Relaxed surfaces of LiY12Co6 (Im-3)

Miller indices refer to the conventional cell with roughly a = 9.7 Å. A slab's termination, or an adsorbate's site, needn't be the most stable one. Unless it was free, the lattice is the bulk crystal's, which may come from another functional.

A (110) slab with Co2LiY12 beyond the crystal's formula (Co20Li4Y48, net moment 13 μB), relaxed in r2SCAN:
72
Lattice="8.4724 0 0 -2.8241 15.9756 0 0 0 29.1353" pbc="T T F"
Li 5.62 15.962 7.584
Y 2.879 2.025 8.589
Y 5.741 10.066 8.584
Y 7.811 3.171 9.136
Y -0.058 14.298 9.147
Y 5.57 6.374 9.163
Y 2.215 11.111 9.175
Y 2.028 5.272 9.846
Y -0.002 8.142 9.842
Y 5.63 0.153 9.87
Y 4.843 13.25 9.866
Co -0.923 5.357 10.527
Co 1.889 13.299 10.567
Co 3.33 0.971 10.915
Co 2.056 2.85 10.943
Co 6.178 8.969 10.92
Co 4.833 10.794 10.89
Y 0.553 0.395 11.031
Y 4.94 3.518 11.143
Y 3.372 8.373 11.105
Y -0.682 11.476 11.162
Co 0.558 6.38 11.818
Co 3.364 14.366 11.839
Y -0.079 3.597 12.502
Y 6.194 6.709 12.517
Y 2.751 11.582 12.531
Y 0.535 14.713 12.516
Y 6.272 0.715 13.226
Y 2.747 5.661 13.237
Y 0.612 8.68 13.236
Y 5.58 13.672 13.227
Y 2.829 2.01 13.689
Y 5.647 9.974 13.69
Co 0.637 0.452 13.768
Co 3.431 8.411 13.82
Li 5.648 3.994 14.568
Li 0 11.982 14.568
Co 5.041 15.552 15.315
Y -0.005 5.978 15.446
Co 2.188 7.535 15.367
Y 2.825 13.99 15.446
Y 0.077 2.327 15.898
Y 5.024 7.272 15.909
Y 2.893 10.291 15.909
Y -0.612 15.283 15.899
Y 5.103 1.278 16.619
Y 2.903 4.391 16.634
Y -0.535 9.25 16.619
Y 5.721 12.382 16.604
Co 2.267 1.608 17.317
Co 5.109 9.597 17.296
Y 6.357 4.47 17.992
Y 0.682 12.488 17.973
Y 5.1 15.59 18.03
Y 2.271 7.593 18.105
Co 0.768 5.138 18.192
Co -0.506 7.017 18.22
Co 3.639 13.169 18.245
Co 2.294 14.994 18.216
Co 3.747 2.631 18.608
Co 6.583 10.664 18.568
Y 0.796 2.715 19.29
Y 5.667 7.835 19.265
Y 3.629 10.714 19.269
Y 0.002 15.822 19.293
Y 5.727 1.614 19.972
Y 3.486 4.817 20
Y 0.058 9.666 19.988
Y -2.215 12.853 19.96
Y -0.055 5.963 20.546
Y 2.731 13.897 20.551
Li 2.853 8.001 21.552

A (110) slab with Co4Y12 beyond the crystal's formula (Co10LiY24, net moment 7 μB), relaxed in r2SCAN:
35
Lattice="8.4724 0 0 -2.8241 7.9878 0 0 0 27.575" pbc="T T F"
Y -0.109 6.068 7.807
Y 0.045 2.361 8.38
Y 3.437 7.158 8.38
Y 3.605 1.279 9.064
Y 5.644 4.163 9.064
Co 6.555 1.356 9.754
Co -0.524 4.973 10.125
Co 0.785 6.824 10.125
Y 2.267 4.388 10.319
Y -2.146 7.508 10.367
Co 5.077 2.401 11.029
Y -0.56 2.73 11.734
Y 2.888 7.606 11.734
Y 2.891 1.68 12.453
Y 5.028 4.702 12.453
Y 0.002 5.989 12.901
Co 2.202 4.434 13.017
Li 0 0 13.787
Co 3.446 3.554 14.558
Y 5.646 1.998 14.674
Y 0.62 3.286 15.122
Y 2.757 6.308 15.122
Y 2.76 0.382 15.841
Y 6.209 5.258 15.841
Co 0.572 5.587 16.546
Y 7.794 0.48 17.208
Y 3.381 3.6 17.256
Co 4.863 1.163 17.45
Co 6.172 3.015 17.45
Co -0.906 6.632 17.821
Y 0.004 3.825 18.511
Y 2.043 6.709 18.511
Y 2.211 0.829 19.195
Y 5.603 5.627 19.195
Y 5.757 1.92 19.768

A (110) slab with Co4Li2Y12 beyond the crystal's formula (Co10Li3Y24, net moment 6.6 μB), relaxed in r2SCAN:
37
Lattice="8.4724 0 0 -2.8241 7.9878 0 0 0 29.1353" pbc="T T F"
Li -2.802 7.972 7.586
Y 5.589 2.039 8.586
Y 0.651 3.148 9.15
Y 2.897 6.324 9.15
Y 2.846 0.144 9.869
Y 6.461 5.257 9.869
Co 0.947 5.321 10.56
Co 5.134 0.973 10.929
Co 6.442 2.823 10.929
Y 7.925 0.387 11.043
Y 3.528 3.496 11.161
Co -0.532 6.367 11.841
Y 0.083 3.584 12.522
Y 2.297 6.714 12.522
Y 2.207 0.7 13.229
Y 5.724 5.674 13.229
Y 5.642 2.001 13.696
Co 7.851 0.439 13.794
Li 2.824 3.994 14.568
Co -2.203 7.549 15.342
Y 0.006 5.986 15.439
Y -0.076 2.314 15.906
Y 3.441 7.288 15.906
Y 3.352 1.273 16.613
Y 5.565 4.404 16.613
Co 6.181 1.62 17.294
Y 2.12 4.492 17.974
Y -2.277 7.601 18.093
Co -0.794 5.164 18.207
Co 0.515 7.015 18.207
Co 4.701 2.666 18.575
Y -0.813 2.731 19.266
Y 2.803 7.844 19.266
Y 2.751 1.663 19.985
Y 4.997 4.84 19.985
Y 0.059 5.949 20.549
Li 8.45 0.016 21.549

A (110) slab with Co4LiY12 beyond the crystal's formula (Co22Li4Y48, net moment 5.5 μB), relaxed in r2SCAN:
74
Lattice="9.783 0 0 0 13.8353 0 0 0 29.1353" pbc="T T F"
Li 0 0.089 7.537
Y 4.892 10.405 8.447
Y 0 3.512 8.641
Co 4.892 12.998 8.584
Y 3.049 1.262 9.101
Y 6.734 1.262 9.101
Y 1.949 8.25 9.162
Y 7.834 8.25 9.162
Y 1.862 11.699 9.758
Y 7.921 11.699 9.758
Y 3.121 4.683 9.876
Y 6.662 4.683 9.876
Co 0 9.325 10.503
Co 4.892 2.463 10.582
Co 3.76 10.106 10.856
Co 6.023 10.106 10.856
Y 0 0.695 11.031
Co 1.122 3.366 11.015
Co 8.661 3.366 11.015
Y 0 6.077 11.134
Y 4.892 7.549 11.11
Y 4.892 12.946 11.111
Co 0 11.147 11.73
Co 4.892 4.227 11.888
Y 2.98 2.023 12.517
Y 6.803 2.023 12.517
Y 1.897 8.965 12.481
Y 7.886 8.965 12.481
Y 1.84 12.452 13.215
Y 7.943 12.452 13.215
Y 3.003 5.533 13.264
Y 6.78 5.533 13.264
Y 0 3.464 13.724
Y 4.892 10.353 13.67
Co 0 0.758 13.79
Co 4.892 7.672 13.79
Li 4.892 0 14.568
Li 0 6.918 14.568
Co 4.892 6.163 15.345
Co 0 13.077 15.346
Y 0 10.371 15.412
Y 4.892 3.482 15.466
Y 1.84 1.383 15.92
Y 7.943 1.383 15.92
Y 3.003 8.303 15.871
Y 6.78 8.303 15.871
Y 2.98 11.813 16.618
Y 6.803 11.813 16.618
Y 1.897 4.87 16.654
Y 7.886 4.87 16.654
Co 4.892 9.608 17.247
Co 0 2.689 17.405
Y 4.892 0.889 18.024
Y 4.892 6.287 18.026
Y 0 7.759 18.001
Co 1.122 10.469 18.121
Co 8.661 10.469 18.121
Y 0 13.14 18.104
Co 3.76 3.729 18.279
Co 6.023 3.729 18.279
Co 0 4.51 18.633
Co 4.892 11.373 18.553
Y 3.121 9.152 19.259
Y 6.662 9.152 19.259
Y 1.862 2.136 19.377
Y 7.921 2.136 19.377
Y 1.949 5.585 19.973
Y 7.834 5.585 19.973
Y 3.049 12.574 20.035
Y 6.734 12.574 20.035
Y 0 10.323 20.494
Co 4.892 0.838 20.552
Y 4.892 3.431 20.689
Li 0 13.747 21.598

A (110) slab with Co2Y12 beyond the crystal's formula (Co8LiY24, net moment 0.4 μB), relaxed in r2SCAN:
33
Lattice="8.4724 0 0 -2.8241 7.9878 0 0 0 27.575" pbc="T T F"
Y -0.238 6.159 8.033
Y -0.629 2.593 8.716
Y 2.994 7.717 8.716
Y 3.059 1.672 8.835
Y 5.092 4.546 8.835
Co -1.095 4.857 10.212
Co 0.704 7.401 10.212
Co 5.462 2.129 10.347
Y 1.831 4.696 10.367
Y -2.191 7.54 10.44
Y -0.613 2.709 11.996
Y 2.89 7.663 11.996
Y 2.991 1.777 12.256
Y 4.97 4.576 12.256
Y -0.077 6.045 12.76
Co 2.157 4.466 13.082
Li 0 0 13.787
Co 3.491 3.522 14.492
Y 5.725 1.943 14.815
Y 0.678 3.412 15.319
Y 2.658 6.211 15.319
Y 2.759 0.325 15.579
Y 6.261 5.279 15.579
Y 7.84 0.447 17.135
Y 3.817 3.292 17.208
Co 0.186 5.859 17.228
Co 4.944 0.586 17.363
Co 6.743 3.131 17.363
Y 0.557 3.441 18.74
Y 2.589 6.316 18.74
Y 2.654 0.271 18.859
Y 6.277 5.395 18.859
Y 5.886 1.829 19.542

A (110) slab with Co4Li4Y6 beyond the crystal's formula (Co10Li5Y18, net moment 2.6 μB), relaxed in r2SCAN:
33
Lattice="8.4724 0 0 -2.8241 7.9878 0 0 0 26.4537" pbc="T T F"
Li 0.691 3.242 7.881
Li 2.822 6.256 7.881
Y 2.918 0.189 8.489
Y 6.443 5.174 8.489
Co 0.717 5.484 9.228
Y 7.755 0.507 9.666
Y 3.388 3.595 9.812
Co 4.75 1.254 10.047
Co 6.049 3.091 10.047
Co -0.847 6.59 10.388
Y -0.027 3.67 11.06
Y 2.179 6.79 11.06
Y 2.204 0.82 11.872
Y 5.61 5.637 11.872
Co 7.869 0.427 12.395
Y 5.632 2.008 12.487
Li 2.824 3.994 13.227
Y 0.016 5.979 13.967
Co -2.221 7.561 14.059
Y 0.038 2.351 14.582
Y 3.444 7.168 14.582
Y 3.469 1.197 15.393
Y 5.676 4.318 15.393
Co 6.495 1.398 16.065
Co -0.401 4.896 16.406
Co 0.898 6.734 16.406
Y 2.26 4.393 16.642
Y -2.107 7.481 16.788
Co 4.931 2.504 17.225
Y -0.794 2.814 17.964
Y 2.73 7.799 17.964
Li 2.827 1.732 18.573
Li 4.957 4.745 18.573

A (110) slab with Co6Y24 beyond the crystal's formula (Co18Li2Y48, net moment 8.1 μB), relaxed in r2SCAN:
68
Lattice="8.4724 0 0 -2.8241 15.9756 0 0 0 27.575" pbc="T T F"
Y 0.124 6.097 7.816
Y 2.855 13.982 7.877
Y 2.751 10.169 8.249
Y -0.82 15.194 8.23
Y -0.128 2.371 8.398
Y 5.011 7.073 8.42
Y 2.83 4.068 9.015
Y -0.889 9.294 9.009
Y 4.885 0.972 9.261
Y 5.373 12.275 9.267
Co 1.96 1.323 9.694
Co 4.646 9.331 9.771
Co 0.505 4.95 10.115
Co -0.842 6.82 10.118
Y 0.484 12.357 10.222
Y 6.178 4.34 10.346
Y 2.123 7.506 10.358
Co 2.789 13.932 10.396
Y 5.07 15.536 10.469
Co 6.12 10.415 11.009
Co 3.408 2.3 11.059
Y 0.093 15.479 11.63
Y 0.584 2.713 11.707
Y 3.299 10.905 11.664
Y 5.546 7.601 11.763
Y 3.417 4.716 12.432
Y -0.089 9.656 12.411
Y 5.616 1.717 12.542
Y -2.141 12.689 12.522
Y -0.023 5.969 12.901
Co 0.75 12.41 12.906
Co 6.152 4.479 13.089
Y 2.908 14.057 13.103
Li 0 0 13.787
Li 2.824 7.988 13.787
Y 2.74 1.918 14.472
Co -0.503 11.497 14.486
Co 4.898 3.565 14.669
Y 5.672 10.007 14.674
Y 0.033 14.259 15.033
Y 7.789 3.287 15.053
Y 2.231 11.259 15.143
Y 5.738 6.319 15.164
Y 0.102 8.375 15.812
Y 5.555 0.496 15.945
Y 2.35 5.071 15.911
Y 5.064 13.263 15.868
Co 2.24 13.676 16.516
Co -0.472 5.56 16.566
Y 0.578 0.44 17.106
Co 2.859 2.044 17.179
Y 3.525 8.469 17.217
Y -0.53 11.635 17.229
Y 5.164 3.619 17.353
Co 6.49 9.155 17.457
Co 5.143 11.026 17.46
Co 1.002 6.645 17.804
Co 3.688 14.652 17.881
Y 0.275 3.7 18.308
Y 0.763 15.004 18.314
Y 6.537 6.682 18.566
Y 2.818 11.908 18.56
Y 0.637 8.903 19.155
Y 5.776 13.604 19.177
Y 6.468 0.781 19.345
Y 2.897 5.807 19.326
Y 2.793 1.993 19.698
Y 5.524 9.879 19.759
